Relaxed structures from a DFT study of H2 adsorbed on Ni/Si-terminated NiSi(010) (axes b < a < c)

They can include metastable forms and reference structures, such as a clean host or a free molecule. Learned potentials proposed many of the starting structures, and made any amorphous part.

A slab (H2Ni40Si40), relaxed in rev-vdW-DF2 with the first 32 atoms held:
82
Lattice="11.2008 0 0 -5.6004 10.3126 0 0 0 22.5" pbc="T T F"
Ni 1.742 0.04 6
Ni 7.342 0.04 6
Si -0.473 0.931 6
Si 5.128 0.931 6
Ni 1.058 2.618 6
Ni 6.659 2.618 6
Si 3.273 3.509 6
Si 8.873 3.509 6
Ni 1.742 5.196 6
Ni 7.343 5.196 6
Si -0.473 6.087 6
Si 5.128 6.087 6
Ni 1.058 7.774 6
Ni 6.659 7.774 6
Si -2.328 8.666 6
Si 3.273 8.666 6
Si 2.328 1.647 7.682
Si 7.928 1.647 7.682
Ni -1.058 2.538 7.682
Ni 4.542 2.538 7.682
Si 0.473 4.225 7.682
Si 6.073 4.225 7.682
Ni -1.742 5.117 7.682
Ni 3.858 5.117 7.682
Si -3.273 6.803 7.682
Si 2.328 6.803 7.682
Ni -1.058 7.695 7.682
Ni 4.542 7.695 7.682
Si 0.473 9.382 7.682
Si 6.073 9.382 7.682
Ni -1.742 10.273 7.682
Ni 3.858 10.273 7.682
Si 5.151 0.944 9.334
Si 3.261 3.513 9.345
Si 8.862 3.522 9.348
Si -0.456 6.089 9.341
Ni 1.065 7.786 9.346
Ni 6.654 7.79 9.348
Si -2.354 8.67 9.34
Ni 1.736 0.045 9.374
Ni 7.357 0.047 9.354
Si -0.462 0.927 9.354
Ni 1.052 2.629 9.354
Ni 6.66 2.633 9.354
Ni 1.744 5.205 9.356
Ni 7.34 5.218 9.376
Si 5.134 6.111 9.35
Si 3.281 8.666 9.363
Si 7.944 1.634 11.041
Si 2.335 1.653 11.035
Ni -1.071 2.544 11.013
Ni 4.519 2.543 11.025
Si 0.456 4.226 11.038
Si 6.064 4.202 11.028
Ni -1.733 5.141 11.021
Ni 3.867 5.127 11.002
Si 2.314 6.801 11.048
Ni -1.069 7.704 10.974
Si 0.467 9.378 11.023
Ni -1.721 10.293 10.984
Ni 3.887 10.27 11.041
Si -3.283 6.846 11.085
Ni 4.524 7.69 11.076
Si 6.092 9.316 11.084
Ni 1.775 0.067 12.562
Ni 7.317 0.075 12.58
Si -0.368 0.928 12.637
Ni 6.661 2.645 12.575
Ni 1.066 2.663 12.579
Ni 1.728 5.231 12.584
Ni 7.348 5.216 12.559
Si 5.23 6.03 12.621
Ni 1.022 7.815 12.587
Si 5.189 0.911 12.658
Si 3.198 3.502 12.671
Si 8.798 3.479 12.656
Si -0.414 6.07 12.664
Si -2.299 8.676 12.657
Si 3.15 8.65 12.671
Ni 6.723 7.802 12.792
H 6.287 8.547 14.282
H 6.306 7.748 14.46

A slab (H2Ni40Si40), relaxed in rev-vdW-DF2 with the first 32 atoms held:
82
Lattice="11.2008 0 0 -5.6004 10.3126 0 0 0 22.5" pbc="T T F"
Ni 1.742 0.04 6
Ni 7.342 0.04 6
Si -0.473 0.931 6
Si 5.128 0.931 6
Ni 1.058 2.618 6
Ni 6.659 2.618 6
Si 3.273 3.509 6
Si 8.873 3.509 6
Ni 1.742 5.196 6
Ni 7.343 5.196 6
Si -0.473 6.087 6
Si 5.128 6.087 6
Ni 1.058 7.774 6
Ni 6.659 7.774 6
Si -2.328 8.666 6
Si 3.273 8.666 6
Si 2.328 1.647 7.682
Si 7.928 1.647 7.682
Ni -1.058 2.538 7.682
Ni 4.542 2.538 7.682
Si 0.473 4.225 7.682
Si 6.073 4.225 7.682
Ni -1.742 5.117 7.682
Ni 3.858 5.117 7.682
Si -3.273 6.803 7.682
Si 2.328 6.803 7.682
Ni -1.058 7.695 7.682
Ni 4.542 7.695 7.682
Si 0.473 9.382 7.682
Si 6.073 9.382 7.682
Ni -1.742 10.273 7.682
Ni 3.858 10.273 7.682
Si -0.449 0.944 9.334
Si 3.261 3.523 9.348
Si 8.861 3.513 9.344
Si -0.466 6.111 9.35
Si 5.144 6.088 9.341
Ni 1.053 7.79 9.348
Ni 6.665 7.786 9.346
Si 3.246 8.67 9.34
Ni 1.756 0.047 9.355
Ni 7.337 0.045 9.374
Si 5.138 0.927 9.355
Ni 1.06 2.633 9.354
Ni 6.653 2.63 9.355
Ni 1.74 5.219 9.376
Ni 7.344 5.205 9.355
Si -2.32 8.666 9.363
Si 2.344 1.634 11.041
Si 7.936 1.654 11.035
Ni -1.081 2.544 11.023
Ni 4.53 2.545 11.014
Si 0.463 4.203 11.027
Si 6.058 4.226 11.039
Ni -1.734 5.127 11
Ni 3.868 5.141 11.022
Si -3.287 6.801 11.047
Ni 4.531 7.703 10.974
Si 6.067 9.377 11.023
Ni -1.714 10.27 11.041
Ni 3.88 10.292 10.984
Si 2.317 6.845 11.086
Ni -1.077 7.69 11.075
Si 0.493 9.314 11.085
Ni 1.717 0.075 12.58
Ni 7.377 0.067 12.562
Si 5.235 0.928 12.635
Ni 1.06 2.645 12.575
Ni 6.669 2.664 12.58
Ni 1.746 5.215 12.559
Ni 7.329 5.231 12.584
Si -0.373 6.03 12.623
Ni 6.623 7.815 12.586
Si -0.412 0.911 12.658
Si 3.197 3.48 12.656
Si 8.802 3.502 12.672
Si 5.187 6.071 12.665
Si -2.451 8.65 12.669
Si 3.302 8.675 12.657
Ni 1.124 7.8 12.794
H 0.688 8.556 14.279
H 0.695 7.758 14.464

A slab (H2Ni40Si40), relaxed in rev-vdW-DF2 with the first 32 atoms held:
82
Lattice="11.2008 0 0 -5.6004 10.3126 0 0 0 22.5" pbc="T T F"
Ni 1.742 0.04 6
Ni 7.342 0.04 6
Si -0.473 0.931 6
Si 5.128 0.931 6
Ni 1.058 2.618 6
Ni 6.659 2.618 6
Si 3.273 3.509 6
Si 8.873 3.509 6
Ni 1.742 5.196 6
Ni 7.343 5.196 6
Si -0.473 6.087 6
Si 5.128 6.087 6
Ni 1.058 7.774 6
Ni 6.659 7.774 6
Si -2.328 8.666 6
Si 3.273 8.666 6
Si 2.328 1.647 7.682
Si 7.928 1.647 7.682
Ni -1.058 2.538 7.682
Ni 4.542 2.538 7.682
Si 0.473 4.225 7.682
Si 6.073 4.225 7.682
Ni -1.742 5.117 7.682
Ni 3.858 5.117 7.682
Si -3.273 6.803 7.682
Si 2.328 6.803 7.682
Ni -1.058 7.695 7.682
Ni 4.542 7.695 7.682
Si 0.473 9.382 7.682
Si 6.073 9.382 7.682
Ni -1.742 10.273 7.682
Ni 3.858 10.273 7.682
Si -0.462 0.939 9.35
Si 5.138 0.939 9.35
Ni 1.746 0.049 9.357
Ni 7.347 0.049 9.357
Ni 1.058 2.631 9.357
Ni 6.658 2.631 9.357
Si 3.266 3.517 9.351
Si 8.866 3.517 9.352
Ni 1.746 5.205 9.357
Ni 7.347 5.205 9.358
Si -0.463 6.096 9.351
Si 5.138 6.096 9.35
Ni 1.058 7.787 9.358
Ni 6.659 7.787 9.357
Si -2.335 8.673 9.351
Si 3.266 8.673 9.351
Si 2.335 1.643 11.043
Si 7.934 1.642 11.042
Ni -1.076 2.545 11.026
Ni 4.524 2.545 11.025
Si 0.466 4.218 11.04
Si 6.063 4.22 11.039
Ni -1.723 5.127 11.029
Ni 3.876 5.127 11.025
Si -3.265 6.801 11.043
Si 2.337 6.801 11.042
Ni -1.075 7.704 11.026
Ni 4.526 7.703 11.025
Si 0.466 9.379 11.04
Si 6.066 9.378 11.04
Ni -1.724 10.283 11.025
Ni 3.877 10.284 11.026
Ni 1.738 0.073 12.582
Ni 7.339 0.073 12.582
Ni 1.062 2.653 12.582
Ni 6.659 2.652 12.581
Ni 1.741 5.229 12.579
Ni 7.337 5.228 12.578
Ni 1.064 7.813 12.582
Ni 6.661 7.81 12.583
Si -0.393 0.917 12.665
Si 5.206 0.915 12.664
Si 3.193 3.49 12.669
Si 8.789 3.49 12.664
Si -0.387 6.077 12.655
Si 5.207 6.073 12.662
Si -2.409 8.649 12.669
Si 3.195 8.649 12.669
H -1.041 5.154 16.163
H -1.777 5.094 16.301

A slab (H2Ni40Si40), relaxed in rev-vdW-DF2 with the first 32 atoms held:
82
Lattice="11.2008 0 0 -5.6004 10.3126 0 0 0 22.5" pbc="T T F"
Ni 1.742 0.04 6
Ni 7.342 0.04 6
Si -0.473 0.931 6
Si 5.128 0.931 6
Ni 1.058 2.618 6
Ni 6.659 2.618 6
Si 3.273 3.509 6
Si 8.873 3.509 6
Ni 1.742 5.196 6
Ni 7.343 5.196 6
Si -0.473 6.087 6
Si 5.128 6.087 6
Ni 1.058 7.774 6
Ni 6.659 7.774 6
Si -2.328 8.666 6
Si 3.273 8.666 6
Si 2.328 1.647 7.682
Si 7.928 1.647 7.682
Ni -1.058 2.538 7.682
Ni 4.542 2.538 7.682
Si 0.473 4.225 7.682
Si 6.073 4.225 7.682
Ni -1.742 5.117 7.682
Ni 3.858 5.117 7.682
Si -3.273 6.803 7.682
Si 2.328 6.803 7.682
Ni -1.058 7.695 7.682
Ni 4.542 7.695 7.682
Si 0.473 9.382 7.682
Si 6.073 9.382 7.682
Ni -1.742 10.273 7.682
Ni 3.858 10.273 7.682
Si -0.462 0.94 9.35
Si -0.462 6.096 9.35
Si 5.139 6.096 9.35
Ni 1.746 0.049 9.357
Ni 7.347 0.049 9.357
Si 5.138 0.94 9.351
Ni 1.058 2.631 9.358
Ni 6.659 2.631 9.358
Si 3.266 3.517 9.352
Si 8.866 3.517 9.351
Ni 1.746 5.206 9.357
Ni 7.346 5.206 9.357
Ni 1.058 7.787 9.356
Ni 6.659 7.787 9.357
Si -2.334 8.673 9.351
Si 3.266 8.673 9.351
Si 2.335 1.642 11.043
Si 7.938 1.643 11.042
Ni -1.075 2.546 11.025
Ni 4.525 2.547 11.029
Si 0.464 4.222 11.04
Si 6.066 4.222 11.041
Ni -1.724 5.128 11.025
Ni 3.876 5.128 11.025
Si -3.266 6.8 11.043
Si 2.334 6.801 11.042
Ni -1.076 7.702 11.026
Ni 4.525 7.702 11.025
Si 0.467 9.374 11.04
Si 6.065 9.376 11.04
Ni -1.723 10.283 11.026
Ni 3.877 10.282 11.025
Ni 1.738 0.072 12.58
Ni 7.343 0.071 12.58
Ni 1.059 2.654 12.58
Ni 6.663 2.654 12.58
Ni 1.737 5.231 12.581
Ni 7.339 5.229 12.582
Ni 1.061 7.81 12.584
Ni 6.661 7.81 12.583
Si -0.394 0.916 12.663
Si 5.214 0.915 12.655
Si 3.189 3.495 12.665
Si 8.794 3.492 12.667
Si -0.395 6.074 12.664
Si 5.207 6.073 12.663
Si -2.408 8.648 12.668
Si 3.194 8.646 12.67
H 4.395 1.608 16.065
H 3.706 1.643 16.363
